Relaxed crystal structures

KLaS2 (R-3m), relaxed in PBE:
{"group": "R-3m", "cell": {"a": 4.299, "c": 22.094}, "sites": [["K", "3a", 0, 0, 0], ["La", "3b", 0, 0, 0.5], ["S", "6c", 0, 0, 0.2359]]}

KLaSiS4 (P21/m), relaxed in PBE:
{"group": "P2_1/m", "cell": {"a": 6.652, "b": 6.647, "c": 8.855, "beta": 106.66}, "sites": [["K", "2e", 0.2715, 0.75, 0.0652], ["La", "2e", 0.2335, 0.75, 0.5522], ["Si", "2e", 0.2164, 0.25, 0.3176], ["S", "2e", 0.3941, 0.25, 0.5615], ["S", "2e", 0.412, 0.25, 0.1668], ["S", "4f", 0.0068, 0.9991, 0.2783]]}

Cs3KSiS4 (R3m), relaxed in PBE:
{"group": "R3m", "cell": {"a": 9.759, "c": 11.875}, "sites": [["Si", "3a", 0, 0, 0], ["S", "3a", 0, 0, 0.1823], ["S", "9b", 0.8792, 0.1208, 0.9371], ["K", "3a", 0, 0, 0.7338], ["Cs", "9b", 0.1921, 0.8079, 0.0998]]}

Cs3KSiS4 (P21), no spin, relaxed in PBE:
{"group": "P2_1", "cell": {"a": 8.206, "b": 10.578, "c": 7.746, "beta": 83.92}, "sites": [["Si", "2a", 0.7157, 0, 0.6832], ["S", "2a", 0.8056, 0.1592, 0.8208], ["S", "2a", 0.7486, 0.827, 0.8235], ["S", "2a", 0.857, 0.9819, 0.4318], ["S", "2a", 0.4604, 0.0318, 0.6433], ["K", "2a", 0.106, 0.187, 0.5253], ["Cs", "2a", 0.3684, 0.7212, 0.7284], ["Cs", "2a", 0.9373, 0.4743, 0.974], ["Cs", "2a", 0.473, 0.3472, 0.7714]]}

KAuS (Cmcm), relaxed in PBE:
{"group": "Cmcm", "cell": {"a": 6.396, "b": 7.767, "c": 7.205}, "sites": [["Au", "4a", 0, 0, 0], ["S", "4c", 0, 0.1895, 0.25], ["K", "4c", 0, 0.6211, 0.25]]}

K3Al3S4I4 (C2), relaxed in PBE:
{"group": "C2", "cell": {"a": 7.375, "b": 13.143, "c": 13.404, "beta": 103.11}, "sites": [["Al", "2a", 0, 0, 0], ["Al", "4c", 0.041, -0.0276, 0.2161], ["S", "4c", 0.8747, 0.091, 0.1126], ["S", "4c", 0.217, 0.9108, 0.1146], ["I", "4c", 0.2265, 0.0382, 0.3899], ["I", "4c", 0.8112, 0.8348, 0.2579], ["K", "2a", 0, 0.2942, 0], ["K", "4c", 0.0319, 0.5823, 0.2234]]}

KAlS2 (C2/c), no spin, relaxed in PBE:
{"group": "C2/c", "cell": {"a": 8.115, "b": 10.924, "c": 5.87, "beta": 120.03}, "sites": [["K", "4e", 0, 0.3608, 0.25], ["Al", "4e", 0, 0.9935, 0.25], ["S", "8f", 0.1816, 0.1074, 0.1348]]}

KAl2S2I3 (P-1), no spin, relaxed in PBE:
{"group": "P-1", "cell": {"a": 9.279, "b": 9.041, "c": 9.682, "alpha": 100.05, "beta": 68.14, "gamma": 89.39}, "sites": [["Al", "2i", 0.1376, 0.0449, 0.0354], ["Al", "2i", 0.9084, 0.2687, 0.2776], ["S", "2i", 0.9329, 0.1925, 1.0273], ["S", "2i", 0.0748, 0.0918, 0.2868], ["I", "2i", 0.3981, 0.1115, 0.8592], ["I", "2i", 1.0036, 0.5328, 0.2788], ["I", "2i", 0.6361, 0.2754, 0.4841], ["K", "2i", 0.7612, 0.8781, 0.4624]]}

KAl2S2I3 (P-1), no spin, relaxed in PBE:
{"group": "P-1", "cell": {"a": 11.755, "b": 9.125, "c": 9.993, "alpha": 106.67, "beta": 63.28, "gamma": 71.88}, "sites": [["Al", "2i", 0.1002, 0.993, 0.0556], ["Al", "2i", 0.8136, 0.2019, 0.3999], ["S", "2i", 0.8741, 0.2301, 0.1568], ["S", "2i", 0.0269, 0.9597, 0.2879], ["I", "2i", 0.3078, 1.0599, 0.9759], ["I", "2i", 0.7728, 0.4857, 0.6174], ["I", "2i", 0.5868, 0.1745, 0.5528], ["K", "2i", 0.1538, 0.1718, 0.4491]]}

KAl2S2I3 (P-1), relaxed in PBE:
{"group": "P-1", "cell": {"a": 11.759, "b": 9.126, "c": 9.992, "alpha": 106.68, "beta": 63.22, "gamma": 71.89}, "sites": [["Al", "2i", 0.1001, 0.9931, 0.0556], ["Al", "2i", 0.8134, 0.202, 0.4003], ["S", "2i", 0.8739, 0.2302, 0.1571], ["S", "2i", 0.0268, 0.9598, 0.288], ["I", "2i", 0.3076, 0.0601, 0.9757], ["I", "2i", 0.7728, 0.4858, 0.6178], ["I", "2i", 0.5864, 0.175, 0.5538], ["K", "2i", 0.1541, 0.1716, 0.4488]]}

KLuS2 (R-3m), relaxed in PBE:
{"group": "R-3m", "cell": {"a": 3.973, "c": 22.044}, "sites": [["K", "3a", 0, 0, 0], ["Lu", "3b", 0, 0, 0.5], ["S", "6c", 0, 0, 0.2329]]}

Cs2KTaS4 (I-42m), relaxed in PBE:
{"group": "I-42m", "cell": {"a": 8.54, "c": 7.912}, "sites": [["Ta", "2a", 0, 0, 0], ["K", "2b", 0, 0, 0.5], ["Cs", "4c", 0, 0.5, 0], ["S", "8i", 0.154, 0.154, 0.1702]]}
